Relaxed structures from a DFT study of O on C's site at the C core of the basal 90° Shockley partial in SiC (P63mc)

They can include metastable forms and reference structures, such as a clean host or a free molecule. Learned potentials proposed many of the starting structures, and made any amorphous part.

The defect in the dipole's cell (C447OSi448, charge +2), relaxed in r2SCAN:
896
Lattice="19.5527 -20.1928 -1.5565 17.7566 20.1928 1.5522 0 0 12.3107" pbc="T T T"
Si 8.877 -2.424 -0.065
C 17.575 -17.964 -0.006
Si 19.373 -17.34 0
C 19.454 -15.449 -0.003
Si 15.942 -14.787 -0.007
Si 21.246 -14.825 -0.003
C 15.969 -12.901 -0.009
C 21.283 -12.923 -0.008
Si 14.206 -12.265 -0.01
Si 19.513 -12.286 -0.008
Si 24.855 -12.319 -0.016
C 14.202 -10.395 -0.013
C 19.52 -10.395 -0.011
C 24.866 -10.405 -0.012
Si 12.427 -9.778 -0.014
Si 17.742 -9.762 -0.012
Si 23.084 -9.762 -0.011
Si 28.432 -9.772 -0.015
C 12.407 -7.905 -0.019
C 17.719 -7.87 -0.014
C 23.075 -7.848 -0.011
C 28.44 -7.838 -0.01
Si 8.882 -7.339 -0.028
Si 14.166 -7.268 -0.018
Si 19.488 -7.241 -0.013
Si 24.856 -7.208 -0.01
Si 30.233 -7.216 -0.017
C 8.883 -5.483 -0.046
C 14.12 -5.39 -0.021
C 19.435 -5.349 -0.014
C 24.829 -5.291 -0.006
C 30.257 -5.292 -0.02
Si 5.407 -4.809 -0.007
Si 10.63 -4.835 -0.03
Si 15.865 -4.739 -0.018
Si 21.199 -4.71 -0.014
Si 32.079 -4.697 -0.009
Si 26.617 -4.634 0.026
C 10.601 -2.965 -0.035
C 5.491 -2.923 0.002
C 15.756 -2.848 -0.018
C 21.088 -2.812 -0.018
C 32.157 -2.786 -0.012
Si 3.789 -2.238 0.026
Si 13.959 -2.239 -0.028
Si 19.263 -2.198 -0.016
Si 24.653 -2.133 0.007
Si 30.374 -2.123 -0.026
C 13.725 -0.357 -0.022
C 19.061 -0.312 -0.013
C 35.999 -0.304 0.004
C 26.568 -2.689 0.079
C 4.068 -0.349 0.083
Si 5.964 0.229 0.13
Si 27.197 0.552 0.334
C 8.033 -3.059 1.439
Si 9.313 0.18 1.385
Si 25.06 0.539 1.426
C 8.956 2.057 1.44
C 20.23 -17.981 1.543
C 22.12 -15.469 1.538
C 16.805 -15.43 1.532
Si 23.923 -14.857 1.531
Si 18.587 -14.805 1.534
C 13.325 -12.878 1.529
C 18.622 -12.911 1.531
C 23.954 -12.945 1.527
Si 16.857 -12.276 1.529
Si 22.18 -12.299 1.53
C 11.548 -10.403 1.526
C 16.858 -10.394 1.526
C 22.19 -10.397 1.528
C 27.539 -10.416 1.523
Si 9.772 -9.798 1.525
Si 15.083 -9.767 1.525
Si 20.408 -9.763 1.528
Si 25.76 -9.764 1.526
C 9.762 -7.934 1.516
C 15.059 -7.885 1.52
C 20.39 -7.862 1.526
C 25.761 -7.838 1.529
Si 11.523 -7.305 1.52
Si 16.821 -7.251 1.523
Si 22.166 -7.231 1.527
Si 27.547 -7.201 1.533
C 6.243 -5.463 1.533
C 11.495 -5.436 1.515
C 16.768 -5.365 1.521
C 22.119 -5.332 1.526
C 27.555 -5.274 1.543
Si 8.013 -4.897 1.491
Si 13.232 -4.771 1.518
Si 18.522 -4.724 1.523
Si 23.89 -4.685 1.529
Si 29.38 -4.669 1.533
C 13.145 -2.88 1.519
C 18.407 -2.83 1.522
C 23.781 -2.784 1.529
C 29.449 -2.762 1.533
Si 11.37 -2.289 1.512
Si 16.597 -2.212 1.521
Si 21.939 -2.181 1.525
Si 33.111 -2.181 1.533
C 11.09 -0.406 1.526
C 16.376 -0.327 1.532
C 21.706 -0.294 1.521
C 33.343 -0.283 1.514
Si 14.535 0.287 1.536
Si 19.895 0.332 1.526
Si 35.162 0.341 1.537
Si 29.931 0.409 1.515
C 14.381 2.18 1.529
C 19.731 2.222 1.531
C 24.921 2.381 1.548
Si 10.754 2.745 1.502
Si 16.152 2.822 1.53
Si 21.468 2.872 1.534
Si 31.863 2.905 1.546
C 10.684 4.647 1.525
C 5.251 4.688 1.545
C 16.07 4.712 1.534
C 21.4 4.752 1.541
C 31.921 4.784 1.545
Si 7.06 5.293 1.514
Si 12.469 5.309 1.53
Si 17.838 5.357 1.537
Si 23.146 5.41 1.548
Si 28.428 5.469 1.547
C 7.079 7.218 1.529
C 12.443 7.221 1.536
C 17.799 7.251 1.541
C 23.12 7.285 1.546
C 28.426 7.327 1.543
Si 10.655 7.846 1.535
Si 16.012 7.87 1.54
Si 21.341 7.891 1.543
Si 26.651 7.925 1.548
C 10.657 9.767 1.541
C 16.006 9.765 1.544
C 21.329 9.767 1.544
C 26.643 9.783 1.54
Si 14.228 10.399 1.543
Si 19.557 10.398 1.545
Si 24.867 10.391 1.543
C 14.249 12.309 1.548
C 19.57 12.288 1.549
C 24.865 12.259 1.543
Si 16.038 12.928 1.549
Si 21.345 12.901 1.549
C 2.884 -2.871 1.556
Si 6.345 -2.363 1.569
Si 27.654 -2.113 1.593
C 1.343 -0.318 1.56
Si 3.159 0.3 1.579
C 3.354 2.19 1.563
C 30.084 2.292 1.555
Si 5.186 2.787 1.559
Si 26.666 3.004 1.593
C 26.668 4.849 1.569
C 16.091 14.825 1.554
C 21.387 14.783 1.554
Si 17.889 15.449 1.557
C 17.999 17.347 1.565
Si 16.251 17.992 1.56
C 28.152 -0.244 1.697
C 6.724 -0.533 1.818
C 8.232 -0.56 2.607
C 8.874 -5.487 3.04
Si 10.611 -4.826 3.049
C 10.562 -2.932 3.049
Si 8.788 -2.377 2.966
Si 24.683 -2.133 3.04
C 30.781 -0.252 3.021
C 24.414 -0.244 3
Si 22.547 0.365 3.043
Si 7.93 2.71 3
C 7.955 4.63 3.035
C 17.572 -17.963 3.073
Si 19.37 -17.339 3.079
C 19.452 -15.448 3.074
Si 15.951 -14.776 3.071
Si 21.244 -14.824 3.075
C 15.975 -12.894 3.069
C 21.282 -12.922 3.07
Si 14.209 -12.268 3.069
Si 19.512 -12.287 3.07
Si 24.856 -12.32 3.063
C 14.204 -10.397 3.065
C 19.519 -10.395 3.067
C 24.866 -10.405 3.066
Si 12.43 -9.783 3.062
Si 17.741 -9.763 3.066
Si 23.084 -9.762 3.067
Si 28.432 -9.771 3.065
C 12.413 -7.914 3.054
C 17.718 -7.871 3.063
C 23.075 -7.849 3.066
C 28.44 -7.837 3.073
Si 8.88 -7.342 3.057
Si 14.169 -7.274 3.057
Si 19.487 -7.242 3.064
Si 24.857 -7.209 3.067
Si 30.233 -7.216 3.075
C 14.126 -5.398 3.052
C 19.433 -5.351 3.063
C 24.831 -5.293 3.066
C 30.259 -5.293 3.084
Si 5.398 -4.823 3.085
Si 15.868 -4.741 3.059
Si 21.197 -4.712 3.064
Si 32.084 -4.704 3.077
Si 26.619 -4.635 3.071
C 5.476 -2.947 3.107
C 15.762 -2.848 3.06
C 21.083 -2.815 3.062
C 32.173 -2.8 3.083
C 26.573 -2.693 3.069
Si 3.771 -2.249 3.103
Si 13.967 -2.243 3.062
Si 19.26 -2.2 3.061
Si 30.401 -2.129 3.072
C 3.958 -0.352 3.133
C 13.68 -0.363 3.102
C 19.054 -0.314 3.057
C 35.995 -0.303 3.083
Si 11.803 0.223 3.138
Si 0.506 0.322 3.104
Si 17.241 0.314 3.06
Si 32.558 0.374 3.063
C 6.061 2.124 3.091
C 11.66 2.12 3.07
C 17.075 2.206 3.065
C 22.36 2.248 3.073
C 32.705 2.259 3.081
C 27.528 2.375 3.14
Si 2.491 2.828 3.106
Si 13.454 2.782 3.071
Si 18.826 2.846 3.067
Si 24.07 2.938 3.098
Si 34.489 2.878 3.083
Si 29.281 3.007 3.088
C 13.378 4.68 3.071
C 18.744 4.731 3.074
C 24.034 4.803 3.096
C 29.3 4.852 3.082
Si 9.76 5.271 3.062
Si 15.157 5.335 3.074
Si 20.5 5.378 3.078
Si 31.072 5.445 3.083
Si 25.783 5.454 3.103
C 9.758 7.201 3.073
C 15.123 7.238 3.078
C 20.465 7.264 3.081
C 25.771 7.315 3.089
Si 7.979 7.852 3.071
Si 13.333 7.856 3.078
Si 18.682 7.88 3.08
Si 23.994 7.91 3.085
Si 29.311 7.929 3.082
C 13.331 9.765 3.081
C 18.672 9.766 3.083
C 23.983 9.773 3.082
Si 11.552 10.412 3.08
Si 16.897 10.399 3.083
Si 22.208 10.392 3.084
C 11.566 12.339 3.085
C 16.916 12.298 3.087
C 22.212 12.269 3.087
Si 13.365 12.946 3.085
Si 18.697 12.918 3.089
Si 23.983 12.865 3.083
C 18.749 14.809 3.094
C 13.407 14.851 3.088
Si 20.536 15.427 3.096
Si 15.219 15.464 3.092
C 15.321 17.367 3.096
Si 18.908 17.978 3.105
Si 5.749 0.237 3.189
Si 27.854 0.574 3.414
Si 8.308 0.206 4.366
C 8.041 -3.021 4.537
Si 29.991 0.545 4.502
C 8.79 2.073 4.525
C 20.227 -17.979 4.62
C 22.12 -15.466 4.615
C 16.803 -15.432 4.61
Si 23.923 -14.854 4.61
Si 18.586 -14.806 4.613
C 13.323 -12.884 4.608
C 18.622 -12.912 4.609
C 23.954 -12.943 4.604
Si 16.857 -12.276 4.609
Si 22.18 -12.298 4.607
C 11.55 -10.405 4.602
C 16.858 -10.394 4.606
C 22.19 -10.397 4.606
C 27.538 -10.418 4.602
Si 9.773 -9.805 4.602
Si 15.083 -9.767 4.603
Si 20.409 -9.762 4.605
Si 25.76 -9.764 4.605
C 9.765 -7.946 4.591
C 15.059 -7.885 4.599
C 20.392 -7.86 4.604
C 25.759 -7.836 4.607
Si 11.526 -7.318 4.589
Si 16.821 -7.252 4.601
Si 22.168 -7.228 4.605
Si 27.542 -7.192 4.612
C 6.249 -5.467 4.613
C 11.504 -5.455 4.578
C 16.769 -5.367 4.598
C 22.125 -5.327 4.603
C 27.533 -5.25 4.622
Si 8.013 -4.878 4.578
Si 13.244 -4.792 4.594
Si 18.523 -4.726 4.601
Si 23.902 -4.678 4.603
Si 29.336 -4.62 4.609
C 2.88 -2.866 4.642
C 13.178 -2.913 4.595
C 18.412 -2.832 4.6
C 23.814 -2.768 4.595
C 29.333 -2.636 4.606
Si 11.409 -2.362 4.614
Si 6.362 -2.303 4.643
Si 16.608 -2.215 4.598
Si 21.951 -2.18 4.596
Si 33.123 -2.18 4.614
C 16.409 -0.329 4.597
C 21.712 -0.295 4.577
C 33.349 -0.284 4.61
Si 14.594 0.29 4.602
Si 19.895 0.331 4.59
Si 35.16 0.341 4.623
Si 25.116 0.398 4.586
C 14.403 2.182 4.599
C 19.728 2.221 4.605
C 24.962 2.287 4.625
C 30.134 2.387 4.622
Si 10.685 2.681 4.592
Si 16.165 2.826 4.604
Si 21.464 2.871 4.609
Si 31.895 2.945 4.622
C 10.656 4.616 4.605
C 5.256 4.682 4.628
C 16.076 4.715 4.61
C 21.398 4.752 4.617
C 26.665 4.837 4.644
C 31.938 4.81 4.622
Si 7.065 5.286 4.599
Si 12.454 5.293 4.609
Si 17.841 5.359 4.614
Si 23.141 5.421 4.624
Si 28.427 5.458 4.63
C 7.081 7.214 4.608
C 12.436 7.214 4.614
C 17.801 7.253 4.618
C 23.117 7.291 4.623
C 28.427 7.32 4.623
Si 10.653 7.848 4.612
Si 16.014 7.871 4.617
Si 21.339 7.893 4.621
Si 26.652 7.922 4.625
C 10.657 9.768 4.618
C 16.007 9.766 4.62
C 21.326 9.767 4.622
C 26.643 9.779 4.617
Si 14.229 10.402 4.62
Si 19.555 10.397 4.623
Si 24.866 10.387 4.621
C 14.249 12.311 4.624
C 19.567 12.286 4.627
C 24.864 12.254 4.62
Si 16.038 12.929 4.626
Si 21.341 12.897 4.628
C 16.091 14.826 4.63
C 21.379 14.777 4.634
Si 17.889 15.45 4.634
C 17.998 17.35 4.643
Si 16.249 17.993 4.638
Si 27.389 -2.085 4.661
C 6.564 -0.407 4.741
C 1.349 -0.318 4.657
Si 3.173 0.297 4.69
C 3.364 2.186 4.652
Si 5.201 2.779 4.651
Si 26.666 2.985 4.666
C 11.014 -0.532 4.798
C 26.898 -0.237 4.762
C 9.481 -0.563 5.533
Si 8.973 -2.392 5.994
C 17.574 -17.963 6.15
Si 15.942 -14.788 6.148
C 15.969 -12.901 6.146
C 21.283 -12.922 6.148
Si 14.207 -12.267 6.145
Si 19.513 -12.286 6.147
Si 24.856 -12.32 6.142
C 14.204 -10.397 6.142
C 19.519 -10.395 6.144
C 24.866 -10.406 6.144
Si 12.429 -9.784 6.141
Si 17.741 -9.762 6.143
Si 23.084 -9.762 6.144
Si 28.432 -9.771 6.141
C 12.41 -7.913 6.135
C 17.718 -7.87 6.141
C 23.075 -7.849 6.144
C 28.44 -7.838 6.146
Si 8.882 -7.354 6.129
Si 14.169 -7.276 6.139
Si 19.488 -7.241 6.142
Si 24.856 -7.208 6.146
Si 30.233 -7.216 6.139
C 8.888 -5.509 6.106
C 14.129 -5.401 6.137
C 19.435 -5.35 6.14
C 24.829 -5.291 6.149
C 30.257 -5.292 6.135
Si 10.643 -4.887 6.134
Si 15.873 -4.745 6.139
Si 21.199 -4.711 6.141
Si 32.079 -4.697 6.146
C 10.653 -3.058 6.134
C 15.777 -2.854 6.139
C 21.09 -2.812 6.136
C 32.158 -2.786 6.143
Si 13.992 -2.249 6.137
Si 19.266 -2.2 6.137
Si 30.374 -2.123 6.129
C 13.801 -0.362 6.144
C 19.069 -0.313 6.135
C 24.271 -0.261 6.102
C 30.641 -0.224 6.085
Si 17.253 0.314 6.139
Si 22.496 0.36 6.127
Si 32.507 0.377 6.132
C 11.699 2.123 6.12
C 17.078 2.206 6.143
C 22.353 2.248 6.147
Si 7.958 2.716 6.115
Si 13.474 2.797 6.133
Si 18.829 2.845 6.147
Si 24.067 2.941 6.147
C 7.962 4.637 6.136
C 13.387 4.69 6.145
Si 9.763 5.279 6.143
Si 15.164 5.34 6.148
C 9.76 7.206 6.15
Si 19.372 -17.339 6.158
C 19.453 -15.448 6.153
Si 21.246 -14.824 6.154
Si 5.402 -4.814 6.151
Si 26.617 -4.633 6.181
C 5.48 -2.929 6.165
C 26.568 -2.689 6.235
Si 3.782 -2.239 6.188
Si 24.652 -2.132 6.162
C 35.997 -0.304 6.162
Si 12.005 0.23 6.175
Si 0.497 0.324 6.184
C 6.1 2.137 6.208
C 32.696 2.259 6.159
C 27.517 2.358 6.216
Si 2.488 2.833 6.184
Si 34.485 2.874 6.164
Si 29.272 2.963 6.176
C 18.746 4.731 6.152
C 24.032 4.803 6.157
C 29.294 4.825 6.168
Si 20.501 5.377 6.156
Si 31.066 5.435 6.162
Si 25.783 5.451 6.176
C 15.126 7.242 6.154
C 20.465 7.263 6.16
C 25.771 7.313 6.166
Si 7.979 7.851 6.151
Si 13.335 7.858 6.152
Si 18.683 7.88 6.158
Si 23.993 7.908 6.163
Si 29.312 7.929 6.159
C 13.334 9.764 6.157
C 18.671 9.766 6.161
C 23.983 9.771 6.16
Si 11.555 10.408 6.158
Si 16.897 10.399 6.161
Si 22.209 10.391 6.162
C 11.572 12.329 6.163
C 16.915 12.299 6.165
C 22.213 12.268 6.165
Si 13.367 12.943 6.165
Si 18.696 12.918 6.167
Si 23.986 12.863 6.162
C 13.413 14.847 6.169
C 18.747 14.809 6.173
Si 20.533 15.429 6.177
Si 15.222 15.463 6.171
C 15.327 17.365 6.176
Si 18.905 17.979 6.19
C 4.045 -0.347 6.253
Si 5.925 0.242 6.323
Si 27.194 0.551 6.491
Si 9.446 0.194 7.366
C 8.065 -3.039 7.536
Si 8.024 -4.882 7.623
Si 25.06 0.539 7.58
C 8.986 2.081 7.583
C 20.229 -17.98 7.7
C 22.12 -15.468 7.695
C 16.804 -15.43 7.688
Si 23.923 -14.857 7.689
Si 18.586 -14.804 7.689
C 13.325 -12.879 7.685
C 18.622 -12.911 7.686
C 23.954 -12.945 7.683
Si 16.857 -12.276 7.684
Si 22.18 -12.299 7.686
C 11.549 -10.404 7.683
C 16.858 -10.394 7.682
C 22.19 -10.397 7.684
C 27.539 -10.417 7.68
Si 9.772 -9.801 7.683
Si 15.083 -9.768 7.682
Si 20.408 -9.763 7.683
Si 25.76 -9.765 7.682
C 9.763 -7.939 7.675
C 15.06 -7.887 7.679
C 20.39 -7.862 7.682
C 25.761 -7.838 7.684
Si 11.529 -7.32 7.681
Si 16.822 -7.252 7.68
Si 22.166 -7.231 7.683
Si 27.547 -7.2 7.689
C 6.252 -5.459 7.684
C 11.51 -5.464 7.679
C 16.771 -5.368 7.679
C 22.119 -5.332 7.682
C 27.555 -5.274 7.698
Si 13.242 -4.781 7.675
Si 18.525 -4.726 7.679
Si 23.89 -4.685 7.685
Si 29.38 -4.669 7.688
C 2.883 -2.871 7.716
C 13.175 -2.893 7.676
C 18.417 -2.832 7.678
C 23.781 -2.784 7.684
C 29.449 -2.763 7.688
Si 6.376 -2.357 7.704
Si 11.407 -2.307 7.659
Si 16.613 -2.215 7.68
Si 21.939 -2.181 7.68
Si 33.11 -2.181 7.689
Si 27.654 -2.113 7.748
C 11.202 -0.42 7.69
C 1.341 -0.317 7.724
C 16.422 -0.328 7.682
C 21.706 -0.295 7.676
C 33.342 -0.283 7.67
Si 3.158 0.302 7.75
Si 14.609 0.292 7.692
Si 19.895 0.331 7.682
Si 35.16 0.341 7.694
Si 29.931 0.408 7.669
C 3.356 2.192 7.725
C 14.4 2.185 7.678
C 19.731 2.221 7.686
C 30.084 2.292 7.71
C 24.92 2.381 7.703
Si 5.191 2.792 7.724
Si 10.77 2.759 7.658
Si 16.163 2.828 7.683
Si 21.468 2.871 7.689
Si 31.862 2.905 7.701
Si 26.665 3.004 7.747
C 5.252 4.691 7.705
C 10.694 4.66 7.677
C 16.076 4.717 7.688
C 21.4 4.751 7.696
C 26.667 4.849 7.725
C 31.921 4.784 7.701
Si 7.065 5.286 7.681
Si 12.475 5.317 7.686
Si 17.841 5.359 7.691
Si 23.146 5.41 7.703
Si 28.428 5.468 7.703
C 7.081 7.214 7.69
C 12.446 7.227 7.691
C 17.802 7.253 7.696
C 23.12 7.284 7.702
C 28.427 7.327 7.698
Si 10.656 7.848 7.691
Si 16.015 7.872 7.695
Si 21.341 7.891 7.699
Si 26.652 7.923 7.704
C 10.658 9.768 7.697
C 16.007 9.767 7.699
C 21.328 9.766 7.7
C 26.644 9.779 7.697
Si 14.229 10.4 7.698
Si 19.556 10.397 7.701
Si 24.866 10.385 7.699
C 24.864 12.25 7.698
C 14.249 12.309 7.703
C 19.568 12.287 7.705
Si 16.038 12.928 7.705
Si 21.343 12.899 7.705
C 16.091 14.825 7.71
C 21.383 14.78 7.71
Si 17.888 15.449 7.714
C 17.996 17.348 7.724
Si 16.25 17.992 7.717
C 6.777 -0.526 7.943
C 28.153 -0.244 7.852
C 8.331 -0.547 8.636
Si 8.828 -2.362 9.06
C 17.571 -17.963 9.228
Si 19.369 -17.338 9.234
C 19.451 -15.447 9.23
Si 15.951 -14.775 9.227
Si 21.243 -14.823 9.23
C 15.975 -12.894 9.225
C 21.281 -12.922 9.225
Si 14.209 -12.268 9.225
Si 19.512 -12.286 9.225
Si 24.858 -12.322 9.218
C 14.205 -10.398 9.222
C 19.519 -10.395 9.223
C 24.867 -10.407 9.221
Si 12.431 -9.783 9.222
Si 17.741 -9.763 9.222
Si 23.085 -9.763 9.222
Si 28.433 -9.771 9.22
C 12.414 -7.915 9.219
C 17.718 -7.871 9.22
C 23.076 -7.849 9.222
C 28.44 -7.837 9.228
Si 8.879 -7.331 9.209
Si 14.17 -7.272 9.217
Si 19.487 -7.242 9.221
Si 24.857 -7.21 9.222
Si 30.233 -7.216 9.231
C 8.875 -5.47 9.188
C 14.128 -5.396 9.215
C 19.434 -5.351 9.22
C 24.831 -5.293 9.221
C 30.259 -5.293 9.239
Si 5.408 -4.815 9.232
Si 10.619 -4.825 9.195
Si 15.871 -4.741 9.217
Si 21.198 -4.712 9.22
Si 32.083 -4.704 9.232
Si 26.619 -4.635 9.226
C 5.497 -2.94 9.248
C 10.574 -2.949 9.175
C 15.772 -2.85 9.218
C 21.085 -2.816 9.22
C 32.172 -2.8 9.238
C 26.573 -2.693 9.225
Si 13.982 -2.235 9.218
Si 19.264 -2.201 9.22
Si 24.682 -2.133 9.195
Si 30.4 -2.13 9.228
C 13.77 -0.351 9.225
C 19.06 -0.315 9.218
C 30.779 -0.252 9.177
C 35.994 -0.302 9.241
C 24.413 -0.244 9.155
Si 11.921 0.235 9.244
Si 17.251 0.314 9.224
Si 22.546 0.364 9.2
Si 32.557 0.374 9.219
C 6.084 2.123 9.244
C 11.695 2.136 9.206
C 17.077 2.206 9.223
C 22.359 2.248 9.229
C 32.704 2.259 9.237
Si 7.967 2.661 9.16
Si 13.47 2.795 9.22
Si 18.827 2.847 9.224
Si 34.488 2.878 9.239
Si 29.281 3.006 9.243
C 7.97 4.604 9.201
C 13.39 4.69 9.224
C 18.746 4.732 9.23
C 29.3 4.852 9.238
Si 9.767 5.269 9.217
Si 15.164 5.341 9.229
Si 20.501 5.378 9.234
Si 31.072 5.444 9.239
C 9.76 7.2 9.228
C 15.127 7.243 9.233
C 20.465 7.264 9.237
C 25.771 7.314 9.246
Si 7.981 7.852 9.229
Si 13.335 7.859 9.233
Si 18.683 7.881 9.236
Si 23.994 7.909 9.241
Si 29.312 7.929 9.238
C 13.332 9.767 9.237
C 18.672 9.767 9.239
C 23.983 9.772 9.239
Si 11.553 10.412 9.236
Si 16.898 10.4 9.239
Si 22.209 10.393 9.239
C 11.566 12.34 9.241
C 16.916 12.299 9.243
C 22.214 12.271 9.242
Si 13.365 12.946 9.241
Si 18.698 12.918 9.245
Si 23.987 12.869 9.237
C 13.407 14.851 9.244
Si 15.219 15.464 9.248
Si 3.788 -2.246 9.253
C 3.996 -0.351 9.287
Si 5.813 0.237 9.337
Si 0.505 0.323 9.262
C 27.528 2.375 9.295
Si 2.491 2.83 9.263
Si 24.069 2.938 9.253
C 24.034 4.802 9.252
Si 25.782 5.454 9.259
C 18.749 14.809 9.251
Si 20.536 15.428 9.253
C 15.319 17.367 9.253
Si 18.908 17.979 9.265
Si 27.852 0.574 9.566
Si 8.569 0.114 10.514
C 9.763 -7.934 10.747
Si 11.523 -7.304 10.749
C 11.496 -5.436 10.739
Si 8.025 -4.848 10.726
Si 13.233 -4.769 10.746
C 8.072 -2.961 10.688
C 13.142 -2.889 10.742
Si 11.36 -2.269 10.717
C 11.047 -0.442 10.71
C 21.712 -0.294 10.736
Si 25.116 0.398 10.741
Si 29.992 0.546 10.659
C 8.851 2.01 10.715
Si 10.714 2.68 10.736
C 20.228 -17.979 10.772
C 22.119 -15.467 10.768
C 16.803 -15.432 10.766
Si 23.923 -14.856 10.761
Si 18.586 -14.806 10.769
C 13.322 -12.883 10.763
C 18.621 -12.911 10.765
C 23.954 -12.945 10.758
Si 16.857 -12.275 10.764
Si 22.179 -12.299 10.762
C 11.548 -10.403 10.76
C 16.858 -10.393 10.762
C 22.191 -10.397 10.761
C 27.539 -10.418 10.756
Si 9.772 -9.797 10.757
Si 15.083 -9.766 10.76
Si 20.409 -9.762 10.761
Si 25.76 -9.764 10.759
C 15.059 -7.883 10.757
C 20.392 -7.86 10.76
C 25.76 -7.837 10.762
Si 16.821 -7.251 10.758
Si 22.169 -7.228 10.76
Si 27.542 -7.192 10.767
C 6.261 -5.449 10.765
C 16.768 -5.366 10.757
C 22.126 -5.327 10.759
C 27.532 -5.251 10.777
Si 18.522 -4.725 10.758
Si 23.902 -4.678 10.759
Si 29.336 -4.621 10.765
C 2.889 -2.865 10.791
C 18.411 -2.831 10.758
C 23.815 -2.768 10.752
C 29.333 -2.637 10.762
Si 6.373 -2.279 10.78
Si 16.606 -2.213 10.758
Si 21.952 -2.18 10.754
Si 33.123 -2.18 10.769
Si 27.389 -2.085 10.816
C 1.36 -0.318 10.808
C 16.41 -0.328 10.763
C 33.347 -0.284 10.766
Si 3.192 0.296 10.836
Si 14.592 0.29 10.762
Si 19.894 0.332 10.752
Si 35.159 0.341 10.779
C 3.371 2.186 10.804
C 14.403 2.185 10.759
C 19.727 2.221 10.763
C 24.962 2.288 10.78
C 30.134 2.387 10.778
Si 5.212 2.773 10.799
Si 16.164 2.827 10.762
Si 21.463 2.871 10.766
Si 31.895 2.945 10.778
Si 26.666 2.986 10.821
C 10.665 4.615 10.755
C 5.26 4.678 10.782
C 16.077 4.716 10.767
C 21.397 4.752 10.773
C 26.665 4.837 10.8
C 31.938 4.81 10.777
Si 7.072 5.274 10.752
Si 12.459 5.295 10.761
Si 17.842 5.359 10.77
Si 23.14 5.421 10.78
Si 28.427 5.458 10.786
C 7.083 7.207 10.763
C 12.439 7.215 10.768
C 17.802 7.253 10.774
C 23.117 7.292 10.78
C 28.427 7.321 10.779
Si 10.654 7.846 10.767
Si 16.015 7.872 10.773
Si 21.339 7.894 10.777
Si 26.652 7.923 10.782
C 10.657 9.767 10.773
C 16.007 9.767 10.777
C 21.328 9.769 10.779
C 26.643 9.78 10.775
Si 14.229 10.402 10.776
Si 19.556 10.398 10.779
Si 24.867 10.39 10.776
C 14.249 12.311 10.78
C 19.57 12.288 10.783
C 24.865 12.259 10.775
Si 16.039 12.929 10.782
Si 21.345 12.9 10.782
C 16.091 14.826 10.786
C 21.387 14.78 10.788
Si 17.889 15.45 10.79
C 17.997 17.35 10.8
Si 16.249 17.993 10.794
C 6.67 -0.403 10.852
C 26.899 -0.237 10.916
O 8.844 -0.666 12.248
C 30.641 -0.224 12.241
Si 11.88 0.233 12.246
C 24.274 -0.261 12.258
Si 0.501 0.324 12.333
Si 17.238 0.314 12.304
Si 22.498 0.361 12.284
Si 32.507 0.377 12.288
C 11.687 2.131 12.277
C 17.073 2.206 12.304
C 22.354 2.249 12.303
C 32.696 2.259 12.315
Si 7.959 2.693 12.264
Si 2.489 2.832 12.334
Si 13.465 2.791 12.29
Si 18.826 2.844 12.305
Si 24.068 2.941 12.302
Si 34.485 2.875 12.319
Si 29.272 2.963 12.332
C 7.968 4.62 12.288
C 13.384 4.686 12.301
C 18.744 4.73 12.309
C 24.033 4.803 12.312
C 29.294 4.826 12.324
Si 9.765 5.271 12.293
Si 15.161 5.338 12.304
Si 20.5 5.377 12.312
Si 31.066 5.436 12.318
Si 25.783 5.452 12.332
C 9.761 7.201 12.305
C 15.125 7.24 12.31
C 20.465 7.263 12.315
C 25.771 7.314 12.322
Si 7.98 7.851 12.303
Si 13.334 7.856 12.308
Si 18.682 7.88 12.314
Si 23.994 7.91 12.319
Si 29.311 7.931 12.315
C 13.333 9.763 12.313
C 18.672 9.767 12.317
C 23.984 9.774 12.316
Si 11.555 10.407 12.313
Si 16.897 10.399 12.316
Si 22.211 10.395 12.317
C 11.572 12.328 12.318
C 16.916 12.299 12.32
C 22.218 12.275 12.32
Si 13.367 12.943 12.32
Si 18.698 12.919 12.322
Si 23.993 12.875 12.316
C 13.413 14.847 12.325
C 18.75 14.81 12.327
Si 20.537 15.431 12.329
Si 15.222 15.463 12.326
C 15.327 17.365 12.332
Si 18.912 17.979 12.342
C 6.106 2.128 12.357
C 27.517 2.358 12.371
